Relaxed crystal structures

ScAlGeO5 (Pbam), relaxed in r2SCAN:
{"group": "Pbam", "cell": {"a": 7.124, "b": 8.038, "c": 5.534}, "sites": [["Sc", "4g", 0.1532, 0.3281, 0], ["Al", "4e", 0, 0, 0.2475], ["Ge", "4h", 0.1217, 0.6473, 0.5], ["O", "4f", 0, 0.5, 0.2796], ["O", "4g", 0.1626, 0.0645, 0], ["O", "4h", 0.1467, 0.08, 0.5], ["O", "8i", 0.1216, 0.7927, 0.2476]]}

InAlGeO5 (Pbam), relaxed in r2SCAN:
{"group": "Pbam", "cell": {"a": 7.276, "b": 8.088, "c": 5.564}, "sites": [["In", "4g", 0.1523, 0.3332, 0], ["Al", "4e", 0, 0, 0.2491], ["Ge", "4h", 0.1248, 0.6478, 0.5], ["O", "4f", 0, 0.5, 0.2817], ["O", "4g", 0.158, 0.0642, 0], ["O", "4h", 0.1485, 0.078, 0.5], ["O", "8i", 0.1182, 0.793, 0.2521]]}

GaAlGeO5 (P21/c), relaxed in r2SCAN:
{"group": "P2_1/c", "cell": {"a": 5.175, "b": 4.734, "c": 12.19, "beta": 102.71}, "sites": [["Al", "4e", 0.9944, 0.7445, 0.0626], ["Ga", "4e", 0.5174, 0.2547, 0.0685], ["Ge", "4e", 0.7557, 0.7479, 0.2524], ["O", "4e", 0.2423, 0.558, 0.0024], ["O", "4e", 0.1673, 0.0903, 0.0947], ["O", "4e", 0.6811, 0.8965, 0.0989], ["O", "4e", 0.0325, 0.5725, 0.2017], ["O", "4e", 0.5356, 0.4248, 0.2085]]}

CoRhGeO5 (P21/c), no spin, relaxed in r2SCAN:
{"group": "P2_1/c", "cell": {"a": 5.249, "b": 4.795, "c": 12.298, "beta": 102.92}, "sites": [["Co", "4e", 0.9874, 0.7417, 0.0605], ["Rh", "4e", 0.4878, 0.2517, 0.0615], ["Ge", "4e", 0.7571, 0.7449, 0.2511], ["O", "4e", 0.2361, 0.5527, 0.0004], ["O", "4e", 0.1594, 0.0959, 0.0968], ["O", "4e", 0.6854, 0.8894, 0.1017], ["O", "4e", 0.0336, 0.5737, 0.2024], ["O", "4e", 0.5372, 0.4164, 0.2124]]}

YRhGeO5 (Pbam), relaxed in r2SCAN:
{"group": "Pbam", "cell": {"a": 7.293, "b": 8.481, "c": 5.849}, "sites": [["Y", "4g", 0.1418, 0.3267, 0], ["Rh", "4e", 0, 0, 0.2502], ["Ge", "4h", 0.109, 0.6452, 0.5], ["O", "4f", 0, 0.5, 0.291], ["O", "4g", 0.1775, 0.0608, 0], ["O", "4h", 0.1621, 0.0812, 0.5], ["O", "8i", 0.1079, 0.7788, 0.2496]]}

LaRhGeO5 (Pbam), relaxed in r2SCAN:
{"group": "Pbam", "cell": {"a": 7.553, "b": 8.652, "c": 5.977}, "sites": [["La", "4g", 0.1419, 0.3249, 0], ["Rh", "4e", 0, 0, 0.2541], ["Ge", "4h", 0.111, 0.6414, 0.5], ["O", "4f", 0, 0.5, 0.2996], ["O", "4g", 0.1687, 0.0538, 0], ["O", "4h", 0.166, 0.0734, 0.5], ["O", "8i", 0.1038, 0.7782, 0.2619]]}

YGeBO5 (C2/c), relaxed in r2SCAN:
{"group": "C2/c", "cell": {"a": 6.21, "b": 8.29, "c": 6.509, "beta": 112.09}, "sites": [["Y", "4e", 0, 0.1543, 0.25], ["Ge", "4b", 0.5, 0, 0.5], ["B", "4e", 0, 0.1863, 0.75], ["O", "4e", 0.5, 0.0801, 0.75], ["O", "8f", 0.1739, 0.0747, 0.9163], ["O", "8f", 0.396, 0.213, 0.378]]}

YCoGeO5 (Pbam), relaxed in r2SCAN:
{"group": "Pbam", "cell": {"a": 7.217, "b": 8.286, "c": 5.644}, "sites": [["Y", "4g", 0.1419, 0.3259, 0], ["Co", "4e", 0, 0, 0.2506], ["Ge", "4h", 0.1162, 0.6465, 0.5], ["O", "4f", 0, 0.5, 0.2863], ["O", "4g", 0.163, 0.0547, 0], ["O", "4h", 0.1552, 0.0727, 0.5], ["O", "8i", 0.1056, 0.787, 0.25]]}

CoAlGeO5 (P-1), relaxed in r2SCAN:
{"group": "P-1", "cell": {"a": 7.23, "b": 7.99, "c": 5.654, "alpha": 90.32, "beta": 101.01, "gamma": 106}, "sites": [["Co", "2i", 0.309, 0.7016, 0.4529], ["Co", "2i", 0.2951, 0.6988, 0.9494], ["Al", "2i", 0.1038, 0.3902, 0.6426], ["Al", "2i", 0.1066, 0.9118, 0.1603], ["Ge", "2i", 0.3033, 0.0629, 0.7091], ["Ge", "2i", 0.2995, 0.3362, 0.1895], ["O", "2i", 0.1042, 0.1403, 0.1277], ["O", "2i", 0.1128, 0.6789, 0.1761], ["O", "2i", 0.2812, 0.4595, 0.9366], ["O", "2i", 0.2867, 0.9323, 0.9554], ["O", "2i", 0.1043, 0.1575, 0.6647], ["O", "2i", 0.1133, 0.6302, 0.6368], ["O", "2i", 0.2861, 0.4544, 0.4438], ["O", "2i", 0.2917, 0.9385, 0.449], ["O", "2i", 0.5125, 0.2621, 0.2457], ["O", "2i", 0.5125, 0.2473, 0.7604]]}

LuCoGeO5 (Pbam), relaxed in r2SCAN:
{"group": "Pbam", "cell": {"a": 7.135, "b": 8.211, "c": 5.619}, "sites": [["Lu", "4g", 0.1411, 0.3269, 0], ["Co", "4e", 0, 0, 0.2493], ["Ge", "4h", 0.1162, 0.6479, 0.5], ["O", "4f", 0, 0.5, 0.2839], ["O", "4g", 0.165, 0.0573, 0], ["O", "4h", 0.1531, 0.0753, 0.5], ["O", "8i", 0.109, 0.7877, 0.2465]]}

CoAlGeO5 (P-1), relaxed in r2SCAN:
{"group": "P-1", "cell": {"a": 5.341, "b": 4.804, "c": 6.71, "alpha": 89.8, "beta": 108.86, "gamma": 116.52}, "sites": [["Co", "1a", 0, 0, 0], ["Co", "1b", 0, 0, 0.5], ["Ge", "2i", 0.2714, 0.6308, 0.2237], ["Al", "2i", 0.2617, 0.6341, 0.7193], ["O", "2i", 0, 0.7976, 0.2489], ["O", "2i", 0.1723, 0.7468, 0.9514], ["O", "2i", 0.1631, 0.4249, 0.4453], ["O", "2i", 0.3777, 0.3476, 0.1544], ["O", "2i", 0.3775, 0.0285, 0.6519]]}

CoAlGeO5 (Cc), no spin, relaxed in r2SCAN:
{"group": "Cc", "cell": {"a": 9.542, "b": 4.81, "c": 6.732, "beta": 111.26}, "sites": [["Co", "4a", 0, 0.0046, 0], ["Ge", "4a", 0.133, 0.4951, 0.221], ["Al", "4a", 0.868, 0.505, 0.7806], ["O", "4a", 0.0007, 0.7976, 0.249], ["O", "4a", 0.0855, 0.6619, 0.9499], ["O", "4a", 0.9198, 0.3444, 0.0553], ["O", "4a", 0.1891, 0.1598, 0.1545], ["O", "4a", 0.8105, 0.8417, 0.8473]]}
